Relaxed structures: In2Se3-oct on WSeS

In the stack, the two sheets are strained by up to about 3% to share a cell.

The stack (In24S19Se55W19), relaxed in r2SCAN+rVV10:
117
Lattice="14.0419 0 0 -7.0209 12.1606 0 0 0 27.3693" pbc="T T F"
Se 3.695 0.428 6.998
Se 9.238 1.068 7
Se 0.74 1.703 6.998
Se 6.282 2.347 7
Se 11.824 2.983 6.993
Se 3.329 3.626 6.997
Se 8.866 4.265 6.996
Se 0.372 4.903 6.984
Se 5.912 5.547 6.999
Se -2.59 6.185 6.983
Se 2.959 6.827 6.99
Se 8.495 7.466 6.996
Se 0.001 8.11 6.979
Se 5.544 8.748 6.999
Se -2.961 9.389 6.989
Se 2.59 10.031 6.994
Se -5.915 10.668 7.001
Se -0.369 11.312 6.992
Se 5.175 11.947 7.002
W 0.001 0 8.711
W 5.542 0.64 8.705
W 11.086 1.28 8.707
W 2.587 1.922 8.706
W 8.129 2.56 8.708
W -0.368 3.201 8.697
W 5.174 3.841 8.708
W 10.718 4.479 8.696
W 2.217 5.122 8.695
W 7.761 5.759 8.706
W -0.738 6.4 8.681
W 4.803 7.041 8.704
W -3.695 7.678 8.693
W 1.845 8.322 8.691
W 7.391 8.959 8.708
W -1.111 9.599 8.689
W 4.435 10.241 8.708
W -4.065 10.88 8.703
W 1.476 11.52 8.703
S 3.695 0.425 10.242
S 9.236 1.065 10.245
S 0.741 1.712 10.242
S 6.281 2.345 10.245
S 11.83 2.991 10.233
S 3.323 3.634 10.24
S 8.875 4.267 10.24
S 0.368 4.914 10.219
S 5.912 5.549 10.244
S -2.577 6.187 10.217
S 2.947 6.833 10.229
S 8.506 7.463 10.239
S -0.005 8.104 10.213
S 5.541 8.746 10.245
S -2.954 9.38 10.226
S 2.581 10.025 10.235
S -5.911 10.663 10.246
S -0.374 11.298 10.233
S 5.173 11.95 10.248
Se 0.307 0.169 13.626
Se 7.334 0.175 13.631
Se 3.82 2.196 13.627
Se 10.836 2.193 13.629
Se 0.307 4.216 13.642
Se 7.329 4.224 13.627
Se 3.827 6.247 13.634
Se -3.209 6.252 13.643
Se 0.315 8.28 13.647
Se 7.329 8.282 13.627
Se -3.203 10.313 13.636
Se 3.827 10.304 13.629
In 2.648 0.173 14.939
In 9.672 0.171 14.939
In -0.862 2.193 14.939
In 6.16 2.199 14.938
In 2.654 4.22 14.943
In 9.668 4.22 14.942
In -0.862 6.25 14.946
In 6.163 6.251 14.939
In -4.375 8.281 14.941
In 2.656 8.28 14.942
In -0.861 10.31 14.944
In 6.161 10.305 14.939
Se 4.992 0.169 16.618
Se 12.012 0.169 16.618
Se 1.48 2.195 16.619
Se 8.5 2.196 16.619
Se -2.029 4.223 16.619
Se 4.992 4.223 16.619
Se 1.481 6.249 16.618
Se 8.501 6.249 16.618
Se -2.031 8.276 16.619
Se 4.99 8.276 16.619
Se -5.539 10.304 16.619
Se 1.482 10.305 16.619
In 4.992 0.169 19.132
In 12.012 0.169 19.132
In 1.48 2.195 19.133
In 8.5 2.197 19.133
In -2.029 4.224 19.133
In 4.992 4.224 19.133
In 1.481 6.249 19.132
In 8.501 6.249 19.132
In -2.032 8.277 19.133
In 4.989 8.276 19.133
In -5.539 10.304 19.133
In 1.482 10.305 19.133
Se 0.31 0.17 20.362
Se 7.331 0.17 20.362
Se 3.821 2.196 20.36
Se 10.842 2.196 20.36
Se 0.31 4.224 20.361
Se 7.331 4.224 20.362
Se 3.82 6.25 20.362
Se -3.201 6.25 20.361
Se 0.311 8.276 20.359
Se 7.331 8.277 20.36
Se -3.2 10.304 20.361
Se 3.821 10.304 20.362
